Relaxed point defects in Hf5N2 (C2/c)

Each is one defect in a periodic cell, named by the atoms that it adds and removes. Nearby atoms may have rearranged, and its site needn't be the most stable one. Unless it was free, the lattice is the bulk crystal's, which may come from another functional.

One interstitial B atom (BHf50N20), relaxed in r2SCAN with the lattice free:
71
Lattice="-8.639 2.7567 5.9142 7.1049 8.2752 -0.0047 -12.6752 0.0013 -5.9074" pbc="T T T"
N -8.017 4.14 -4.744
Hf -13.047 0.496 -4.419
N -10.944 1.378 -4.178
Hf -8.99 2.344 -3.79
Hf -9.034 7.859 -3.785
Hf -11.939 3.196 -3.212
Hf -4.831 5.904 -3.173
Hf -7.87 5.121 -2.76
Hf -14.967 2.362 -2.737
Hf -0.742 7.886 -2.721
B -12.975 1.361 -2.277
Hf -3.666 3.167 -2.131
Hf -10.784 5.937 -2.129
Hf -3.705 8.69 -2.13
N -8.794 1.413 -1.789
N -15.885 4.165 -1.768
N -1.679 4.158 -1.784
N -8.803 6.94 -1.783
Hf -6.715 2.286 -1.475
Hf 0.386 5.023 -1.471
Hf -13.841 5.06 -1.467
Hf -6.718 7.712 -1.434
N -4.656 1.39 -1.161
N -11.771 4.162 -1.175
N -4.663 6.879 -1.157
N -11.77 9.678 -1.174
Hf -2.668 0.421 -0.826
Hf -9.753 3.204 -0.823
Hf -2.665 5.939 -0.829
Hf -16.872 5.953 -0.819
Hf -9.789 8.695 -0.807
Hf -12.702 2.382 -0.216
Hf -5.583 5.077 -0.204
Hf -12.702 7.881 -0.203
Hf 1.491 7.876 -0.232
Hf -15.745 3.183 0.246
Hf -1.514 3.173 0.193
Hf -8.621 5.924 0.213
Hf -15.716 8.691 0.227
Hf -1.545 8.702 0.203
Hf -4.453 2.342 0.821
Hf -11.54 5.129 0.826
Hf 2.67 5.123 0.817
Hf -11.542 10.613 0.834
Hf -4.437 7.847 0.852
N -2.445 1.371 1.176
N -9.553 4.129 1.17
N -2.454 6.881 1.175
N -9.55 9.644 1.186
Hf -7.493 3.251 1.478
Hf -14.595 6.011 1.492
Hf -0.394 6.019 1.472
Hf -7.504 8.784 1.502
N -5.423 4.116 1.798
N -12.526 6.886 1.792
N 1.668 6.892 1.773
N -5.439 9.644 1.789
Hf -10.539 2.343 2.132
Hf -3.435 5.111 2.136
Hf -10.537 7.868 2.138
Hf -6.362 5.936 2.728
Hf 0.73 8.686 2.734
Hf -13.467 3.168 2.752
Hf -9.386 5.112 3.167
Hf -2.284 7.875 3.169
Hf -5.205 3.179 3.794
Hf -5.202 8.693 3.786
N -3.206 9.681 4.13
Hf -1.146 10.547 4.419
N -6.191 6.916 4.729
Hf -7.12 5.109 5.677
